Relaxed structures from a DFT study of Mn on In's site at the intrinsic stacking fault on (111) in InSb (F-43m)

They can include metastable forms and reference structures, such as a clean host or a free molecule. Learned potentials proposed many of the starting structures, and made any amorphous part.

A guest at one site (In59MnSb60, charge -1, net moment 5 μB), relaxed in r2SCAN:
120
Lattice="13.9059 -8.0286 0 0 16.0572 0 0 0 18.9448" pbc="T T T"
In 0.014 0.008 0.004
In 4.636 -0.01 0.046
In 9.258 0.008 0.002
In 2.311 4.019 0.045
In 6.963 4.02 0.046
In 4.636 8.014 0.003
Sb 6.951 -4.012 2.833
Sb 11.59 -4.013 2.832
Sb 0.015 0.009 2.839
Sb 9.254 0.009 2.837
Sb 11.585 4.015 2.833
Sb 0 8.027 2.831
Sb 4.636 8.011 2.838
Sb 9.27 8.027 2.833
Sb 2.318 12.045 2.833
Sb 4.635 0.102 2.865
Sb 2.402 3.966 2.864
Sb 6.864 3.964 2.864
In 2.364 -1.322 3.748
In 6.907 -1.321 3.747
In 0.036 2.708 3.748
In 9.233 2.708 3.747
In 2.309 6.644 3.747
In 6.963 6.643 3.748
In 9.27 -5.351 3.767
In 11.576 -1.331 3.761
Mn 4.632 2.678 3.769
In 11.6 6.698 3.763
In -0.001 10.705 3.767
In 4.635 10.691 3.763
Sb 4.634 2.677 6.501
Sb 9.27 -5.352 6.609
Sb 2.318 -1.322 6.599
Sb 6.949 -1.323 6.598
Sb 11.588 -1.338 6.605
Sb 0.012 2.671 6.598
Sb 9.255 2.672 6.597
Sb 13.905 2.677 6.609
Sb 2.328 6.682 6.597
Sb 6.939 6.682 6.598
Sb 11.585 6.69 6.607
Sb 4.634 10.707 6.607
In 11.598 -6.685 7.546
In 4.634 -2.665 7.544
In 9.26 -2.668 7.546
In 11.576 1.344 7.546
In 2.361 1.365 7.547
In 6.907 1.365 7.546
In 0.007 5.349 7.542
In 4.634 5.302 7.546
In 9.26 5.348 7.544
In 2.318 9.356 7.546
In 6.951 9.356 7.547
In 0.008 13.388 7.547
Sb 11.589 -6.69 10.403
Sb 4.634 -2.676 10.402
Sb 9.268 -2.675 10.402
Sb 2.318 1.339 10.403
Sb 6.951 1.339 10.402
Sb 11.586 1.339 10.402
Sb -0.001 5.352 10.4
Sb 4.634 5.351 10.402
Sb 9.269 5.352 10.402
Sb 2.317 9.364 10.403
Sb 6.952 9.364 10.403
Sb 0.001 13.382 10.404
In 9.269 -5.353 11.356
In 2.318 -1.336 11.36
In 6.95 -1.336 11.359
In 11.587 -1.339 11.354
In 0.002 2.676 11.359
In 4.634 2.676 11.361
In 9.266 2.676 11.359
In 13.905 2.675 11.356
In 2.318 6.687 11.358
In 6.95 6.687 11.359
In 11.586 6.69 11.356
In 4.634 10.705 11.356
Sb 9.273 -5.353 14.209
Sb 2.321 -1.336 14.212
Sb 6.953 -1.335 14.211
Sb 11.589 -1.338 14.207
Sb 0.005 2.676 14.211
Sb 4.636 2.676 14.213
Sb 9.269 2.676 14.211
Sb 2.321 6.688 14.21
Sb 6.953 6.687 14.211
Sb 11.591 6.691 14.209
Sb 0.002 10.704 14.209
Sb 4.637 10.703 14.209
In 11.593 -6.689 15.16
In 4.637 -2.677 15.162
In 9.27 -2.675 15.159
In 2.322 1.34 15.173
In 6.952 1.34 15.173
In 11.588 1.339 15.159
In 4.637 5.349 15.172
In 0.001 5.353 15.161
In 9.274 5.353 15.161
In 2.32 9.364 15.16
In 6.956 9.364 15.16
In 0.004 13.381 15.161
Sb 11.594 -6.689 17.998
Sb 4.637 -2.674 17.997
Sb 9.268 -2.672 17.998
Sb 2.331 1.345 18.008
Sb 6.94 1.346 18.008
Sb 11.583 1.34 17.997
Sb 4.636 5.338 18.008
Sb 0.004 5.351 17.996
Sb 9.27 5.35 17.997
Sb 2.32 9.362 17.998
Sb 6.953 9.361 17.998
Sb 0.005 13.385 17.999
In 11.588 -4.009 18.941
In 13.902 -0.001 18.941
In 11.592 4.019 18.942
In 9.277 8.027 18.942
In 2.323 12.039 18.942
In 6.952 12.038 18.942

A guest at one site (In59MnSb60, charge -1, net moment 5 μB), relaxed in r2SCAN:
120
Lattice="13.9059 -8.0286 0 0 16.0572 0 0 0 18.9448" pbc="T T T"
Sb 6.951 -4.012 2.825
Sb 11.59 -4.016 2.825
Sb -0.001 0 2.831
Sb 4.635 0.005 2.834
Sb 9.27 -0.001 2.829
Sb 2.32 4.012 2.835
Sb 6.948 4.012 2.833
Sb 11.585 4.013 2.824
Sb 0.001 8.027 2.825
Sb 4.634 8.029 2.831
Sb 9.267 8.026 2.825
Sb 2.318 12.046 2.825
In 9.27 -5.353 3.77
In 2.319 -1.336 3.781
In 6.951 -1.337 3.78
In 11.589 -1.339 3.775
In 0.001 2.677 3.782
In 4.634 2.677 3.804
In 9.268 2.677 3.779
In 2.317 6.689 3.782
In 6.952 6.688 3.781
In 11.587 6.69 3.775
In -0.001 10.705 3.769
In 4.635 10.706 3.775
Sb 9.27 -5.353 6.609
Sb 2.318 -1.331 6.618
Sb 6.95 -1.331 6.617
Sb 11.589 -1.34 6.613
Sb 0.006 2.674 6.618
Sb 4.634 2.676 6.636
Sb 9.263 2.674 6.616
Sb 2.321 6.686 6.618
Sb 6.946 6.685 6.617
Sb 11.585 6.689 6.613
Sb -0.001 10.705 6.608
Sb 4.634 10.708 6.614
In 11.59 -6.689 7.562
In 4.635 -2.673 7.574
In 9.267 -2.676 7.561
In 2.314 1.337 7.614
In 6.956 1.336 7.613
In 11.585 1.34 7.561
In 0.001 5.352 7.574
In 4.634 5.355 7.613
In 9.267 5.351 7.573
In 2.316 9.364 7.562
In 6.952 9.364 7.561
In 0.002 13.382 7.561
Sb 11.587 -6.691 10.412
Sb 4.635 -2.658 10.422
Sb 9.27 -2.676 10.411
Sb 11.587 1.337 10.41
Sb 2.402 1.387 10.445
Sb 6.865 1.388 10.444
Sb 0.015 5.343 10.422
Sb 4.635 5.254 10.444
Sb 9.254 5.343 10.421
Sb 2.317 9.366 10.412
Sb 6.951 9.366 10.411
Sb -0.001 13.382 10.411
In 2.306 -1.291 11.337
In 6.964 -1.291 11.336
In 11.598 -1.345 11.349
In 0.034 2.642 11.337
In 9.234 2.642 11.335
In 2.363 6.676 11.337
In 6.906 6.676 11.337
In 11.576 6.684 11.349
In 4.633 10.717 11.35
Mn 4.632 2.677 11.363
In 13.904 2.676 11.356
In 9.269 10.704 11.357
Sb 4.636 2.677 14.106
Sb 9.271 -5.352 14.21
Sb 2.317 -1.32 14.199
Sb 6.954 -1.321 14.198
Sb 11.59 -1.339 14.205
Sb 0.014 2.668 14.199
Sb 9.257 2.668 14.197
Sb 2.332 6.684 14.199
Sb 6.937 6.683 14.198
Sb 11.586 6.69 14.204
Sb 0 10.705 14.21
Sb 4.636 10.708 14.205
In 11.599 -6.687 15.144
In 4.636 -2.664 15.134
In 9.263 -2.668 15.144
In 11.578 1.343 15.143
In 2.363 1.365 15.149
In 6.91 1.364 15.149
In 0.009 5.348 15.135
In 4.635 5.302 15.149
In 9.261 5.348 15.133
In 2.321 9.357 15.144
In 6.951 9.357 15.144
In 0.008 13.389 15.144
Sb 4.635 -2.669 17.981
Sb 9.272 -2.676 17.987
Sb 2.317 1.338 17.992
Sb 6.953 1.338 17.992
Sb 11.588 1.337 17.987
Sb 0.005 5.349 17.982
Sb 9.264 5.349 17.98
Sb 4.634 5.353 17.992
Sb 13.904 5.354 17.987
Sb 2.318 9.369 17.988
Sb 6.951 9.367 17.988
Sb 11.587 9.365 17.988
In 6.95 -4.011 18.931
In 11.592 -4.014 18.931
In 0.001 0.001 18.938
In 4.635 0.005 18.942
In 9.269 0.001 18.936
In 2.321 4.012 18.943
In 6.949 4.013 18.941
In 11.584 4.015 18.93
In 0.001 8.025 18.931
In 4.634 8.028 18.938
In 9.268 8.025 18.931
In 2.32 12.047 18.931

A guest at one site (In59MnSb60, charge -1, net moment 5 μB), relaxed in r2SCAN:
120
Lattice="13.9059 -8.0286 0 0 16.0572 0 0 0 18.9448" pbc="T T T"
In 0.002 0.002 0.012
In 4.633 0.002 0.012
In 2.317 4.012 0.012
Sb 6.949 -4.01 2.832
Sb 11.591 -4.016 2.83
Sb 0.012 0.007 2.843
Sb 4.622 0.007 2.844
Sb 9.265 0.001 2.832
Sb 2.317 4 2.844
Sb 6.949 4.013 2.829
Sb 11.591 4.018 2.833
Sb 0.001 8.024 2.832
Sb 4.633 8.024 2.832
Sb 9.275 8.03 2.832
Sb 2.317 12.047 2.83
In 9.269 -5.347 3.774
In 13.898 -5.348 3.826
In 6.94 -1.331 3.783
In 11.583 -1.339 3.775
In 4.643 2.681 3.826
In 9.271 2.681 3.774
In 2.317 6.677 3.783
In 6.957 6.689 3.775
In 11.6 6.698 3.783
In 0.003 10.702 3.774
In 4.632 10.702 3.774
In 2.317 14.71 3.826
Sb 9.273 -5.353 6.613
Sb 6.938 -1.33 6.621
Sb 11.59 -1.34 6.613
Sb 2.317 -1.235 6.646
Sb 0.088 2.625 6.646
Sb 4.546 2.625 6.646
Sb 9.267 2.676 6.613
Sb 2.317 6.674 6.621
Sb 6.95 6.689 6.613
Sb 11.602 6.699 6.621
Sb 0 10.707 6.613
Sb 4.634 10.707 6.613
In 11.626 -6.659 7.534
In 9.261 -2.67 7.548
In 13.897 -2.725 7.534
In 6.915 1.37 7.534
In 4.644 5.304 7.534
In 9.28 5.358 7.548
In 2.317 9.356 7.548
In 0.046 13.398 7.534
In 4.589 13.398 7.534
Mn 2.317 1.338 7.57
In 11.588 1.338 7.554
In 6.953 9.367 7.554
Sb 2.317 1.338 10.309
Sb 11.602 -6.682 10.396
Sb 4.62 -2.668 10.396
Sb 9.268 -2.675 10.404
Sb 13.904 -2.693 10.396
Sb 6.938 1.347 10.396
Sb 11.588 1.338 10.407
Sb 4.635 5.336 10.396
Sb 9.271 5.353 10.404
Sb 2.317 9.365 10.404
Sb 6.952 9.367 10.407
Sb 0.014 13.389 10.396
In 9.279 -5.357 11.349
In 6.943 -1.333 11.337
In 11.596 -1.345 11.349
In 9.259 2.672 11.349
In 2.316 6.68 11.338
In 6.943 6.684 11.349
In 11.595 6.695 11.337
In 0 10.716 11.349
In 4.633 10.716 11.349
In 2.316 -1.289 11.354
In 0.042 2.651 11.354
In 4.591 2.651 11.354
Sb 9.272 -5.353 14.205
Sb 2.317 -1.336 14.209
Sb 6.951 -1.337 14.196
Sb 11.59 -1.339 14.205
Sb 0.001 2.676 14.209
Sb 4.634 2.676 14.209
Sb 9.269 2.676 14.205
Sb 2.318 6.689 14.196
Sb 6.951 6.69 14.205
Sb 11.59 6.692 14.196
Sb 0 10.707 14.205
Sb 4.635 10.708 14.205
In 9.268 -2.674 15.15
In 9.273 5.355 15.15
In 2.318 9.365 15.15
In 11.591 -6.691 15.155
In 4.635 -2.672 15.155
In 2.318 1.339 15.161
In 6.95 1.337 15.154
In 11.589 1.339 15.151
In 0.003 5.351 15.155
In 4.633 5.351 15.155
In 6.953 9.367 15.151
In 0 13.385 15.155
Sb 11.59 -6.692 17.995
Sb 4.635 -2.673 17.995
Sb 9.269 -2.676 17.991
Sb 2.317 1.338 18
Sb 6.95 1.336 17.995
Sb 11.588 1.338 17.992
Sb 0.003 5.351 17.995
Sb 4.631 5.351 17.995
Sb 9.271 5.353 17.991
Sb 2.317 9.366 17.991
Sb 6.952 9.367 17.992
Sb -0.001 13.385 17.995
In 6.952 -4.013 18.942
In 11.588 -4.014 18.94
In 9.269 0.001 18.942
In 6.953 4.015 18.94
In 11.589 4.015 18.942
In 0 8.028 18.942
In 4.635 8.028 18.942
In 9.272 8.03 18.942
In 2.317 12.043 18.94

A guest at one site (In59MnSb60, charge -1, net moment 5 μB), relaxed in r2SCAN:
120
Lattice="13.9059 -8.0286 0 0 16.0572 0 0 0 18.9448" pbc="T T T"
Sb 6.952 -4.014 2.824
Sb 11.591 -4.016 2.822
Sb 0.001 0.001 2.82
Sb 4.634 0 2.82
Sb 9.268 0 2.823
Sb 13.905 0 2.822
Sb 2.317 4.014 2.819
Sb 6.948 4.013 2.819
Sb 11.586 4.016 2.822
Sb 4.633 8.028 2.821
Sb 9.271 8.028 2.822
Sb 2.317 12.047 2.822
In 9.273 -5.351 3.768
In 2.317 -1.333 3.775
In 6.948 -1.336 3.77
In 11.587 -1.34 3.768
In 0.004 2.674 3.774
In 4.631 2.674 3.773
In 9.267 2.678 3.766
In 2.316 6.687 3.768
In 6.952 6.689 3.766
In 11.591 6.693 3.769
In 0 10.707 3.767
In 4.633 10.706 3.768
Sb 9.271 -5.352 6.61
Sb 2.316 -1.333 6.615
Sb 6.951 -1.338 6.611
Sb 11.587 -1.339 6.609
Sb 0.003 2.675 6.615
Sb 4.63 2.674 6.613
Sb 9.267 2.677 6.608
Sb 13.904 2.678 6.609
Sb 2.315 6.691 6.609
Sb 6.95 6.69 6.607
Sb 11.587 6.692 6.61
Sb 4.633 10.706 6.609
In 11.59 -6.689 7.569
In 4.632 -2.674 7.569
In 9.269 -2.675 7.565
In 2.317 1.339 7.588
In 6.949 1.339 7.567
In 11.586 1.339 7.56
In -0.001 5.351 7.568
In 4.633 5.351 7.566
In 9.27 5.354 7.563
In 2.316 9.366 7.564
In 6.952 9.367 7.56
In 0 13.383 7.568
Sb 11.593 -6.688 10.417
Sb 4.628 -2.671 10.417
Sb 9.267 -2.675 10.415
Sb 2.316 1.338 10.431
Sb 6.944 1.34 10.415
Sb 11.586 1.338 10.41
Sb -0.001 5.346 10.416
Sb 4.631 5.346 10.414
Sb 9.269 5.353 10.412
Sb 2.315 9.366 10.413
Sb 6.951 9.367 10.41
Sb 0.003 13.386 10.417
In 13.901 -5.351 11.413
In 6.948 -1.337 11.374
In 11.589 -1.339 11.365
In 4.635 2.678 11.411
In 9.265 2.674 11.364
In 13.902 2.68 11.365
In 2.315 6.689 11.372
In 6.947 6.689 11.364
In 11.586 6.691 11.373
In 4.634 10.708 11.365
In 9.27 10.702 11.366
In 2.315 14.716 11.414
Sb 9.271 -5.351 14.216
Sb 6.936 -1.329 14.223
Sb 11.586 -1.339 14.215
Sb 2.317 -1.242 14.247
Sb 0.082 2.629 14.245
Sb 4.551 2.628 14.244
Sb 9.268 2.678 14.214
Sb 2.316 6.672 14.221
Sb 6.952 6.69 14.213
Sb 11.604 6.7 14.222
Sb -0.001 10.705 14.215
Sb 4.633 10.705 14.215
In 11.623 -6.657 15.134
In 9.257 -2.669 15.148
In 13.894 -2.722 15.133
Mn 2.317 1.339 15.142
In 6.917 1.372 15.132
In 4.646 5.306 15.131
In 9.282 5.361 15.146
In 2.316 9.352 15.147
In 0.045 13.394 15.133
In 4.589 13.394 15.134
In 11.586 1.339 15.152
In 6.952 9.367 15.152
Sb 2.318 1.338 17.877
Sb 11.602 -6.696 17.983
Sb 4.632 -2.663 17.983
Sb 9.271 -2.677 17.992
Sb 6.938 1.332 17.982
Sb 11.587 1.339 17.993
Sb 0.01 5.343 17.982
Sb 4.622 5.344 17.98
Sb 9.267 5.351 17.989
Sb 2.316 9.369 17.99
Sb 6.952 9.367 17.994
Sb 0.001 13.396 17.983
In 6.943 -4.008 18.927
In 11.596 -4.019 18.924
In 0.048 0.028 18.923
In 4.589 0.026 18.923
In 9.259 0.005 18.926
In 2.317 3.961 18.922
In 6.942 4.01 18.921
In 11.596 4.022 18.925
In 0 8.018 18.925
In 4.633 8.018 18.925
In 9.281 8.033 18.925
In 2.316 12.053 18.924

A guest at one site (In59MnSb60, charge -1, net moment 5 μB), relaxed in r2SCAN:
120
Lattice="13.9059 -8.0286 0 0 16.0572 0 0 0 18.9448" pbc="T T T"
Sb 0.001 0.002 2.719
Sb 6.954 -4.015 2.825
Sb 11.6 -4.023 2.816
Sb 4.622 -0.004 2.816
Sb 9.27 0.001 2.826
Sb 2.305 4.007 2.816
Sb 6.95 4.015 2.822
Sb 11.59 4.031 2.814
Sb -0.001 8.033 2.824
Sb 4.635 8.03 2.827
Sb 9.285 8.024 2.815
Sb 2.315 12.059 2.817
In 9.279 -5.357 3.757
In 2.274 -1.31 3.76
In 6.942 -1.333 3.759
In 11.59 -1.348 3.758
In 0 2.626 3.76
In 4.626 2.673 3.756
In 9.279 2.685 3.757
In 2.315 6.681 3.759
In 6.964 6.696 3.757
In 11.634 6.718 3.758
In -0.001 10.717 3.757
In 4.626 10.713 3.76
Sb 9.273 -5.354 6.603
Sb 2.316 -1.337 6.604
Sb 6.95 -1.339 6.603
Sb 11.588 -1.339 6.603
Sb -0.001 2.677 6.604
Sb 4.631 2.675 6.602
Sb 9.269 2.678 6.601
Sb 13.904 2.681 6.603
Sb 2.314 6.691 6.603
Sb 6.953 6.69 6.602
Sb 11.587 6.691 6.603
Sb 4.634 10.707 6.604
In 11.591 -6.693 7.562
In 4.631 -2.674 7.56
In 9.27 -2.677 7.553
In 2.313 1.337 7.562
In 6.951 1.339 7.552
In 11.588 1.339 7.552
In -0.001 5.35 7.559
In 4.634 5.352 7.552
In 9.272 5.355 7.558
In 2.315 9.368 7.553
In 6.953 9.368 7.553
In -0.001 13.386 7.562
Sb 9.267 -2.677 10.407
Sb 13.903 -2.679 10.412
Sb 2.314 1.337 10.414
Sb 6.95 1.338 10.405
Sb 11.586 1.337 10.405
Sb 4.633 5.352 10.405
Sb 9.271 5.354 10.41
Sb 13.903 5.353 10.413
Sb 2.315 9.366 10.407
Sb 6.95 9.367 10.407
Sb 11.586 9.366 10.414
Sb 4.63 13.382 10.412
In 13.903 -5.355 11.378
In 6.95 -1.338 11.365
In 11.585 -1.339 11.364
In 4.633 2.676 11.365
In 9.268 2.676 11.363
In 13.903 2.675 11.365
In 2.315 6.689 11.365
In 6.95 6.69 11.363
In 11.586 6.691 11.378
In 4.632 10.704 11.365
In 9.267 10.705 11.367
In 2.313 14.719 11.379
Sb 2.303 -1.331 14.226
Sb 6.947 -1.338 14.215
Sb 11.588 -1.345 14.214
Sb -0.001 2.66 14.225
Sb 4.632 2.674 14.213
Sb 9.274 2.679 14.213
Sb 2.315 6.684 14.215
Sb 6.957 6.692 14.213
Sb 11.601 6.697 14.225
Sb -0.001 10.706 14.213
Sb 4.63 10.708 14.215
Sb 9.272 10.702 14.214
In 11.579 -6.687 15.21
In 4.622 -2.669 15.166
In 9.265 -2.678 15.16
In 2.326 1.343 15.21
In 6.955 1.343 15.159
In 11.591 1.333 15.159
In -0.001 5.337 15.165
In 4.639 5.351 15.159
In 9.282 5.359 15.164
In 2.313 9.362 15.16
In 6.95 9.371 15.16
In -0.001 13.37 15.209
Sb 11.675 -6.741 18.031
Sb 4.619 -2.668 18.004
Sb 9.271 -2.679 17.998
Sb 2.231 1.289 18.031
Sb 6.95 1.338 17.997
Sb 11.589 1.339 17.997
Sb -0.001 5.334 18.003
Sb 4.634 5.351 17.997
Sb 9.285 5.361 18.001
Sb 2.315 9.368 17.998
Sb 6.955 9.367 17.998
Sb 0 13.48 18.03
In 11.579 -4.062 18.914
In 6.941 -4.008 18.929
Mn 0.001 -0.001 18.933
In 4.598 0.031 18.914
In 9.269 0 18.932
In 2.327 3.967 18.914
In 6.964 4.021 18.927
In 11.633 4.03 18.912
In -0.001 8.014 18.928
In 4.635 8.029 18.932
In 9.307 8.059 18.913
In 2.272 12.058 18.915
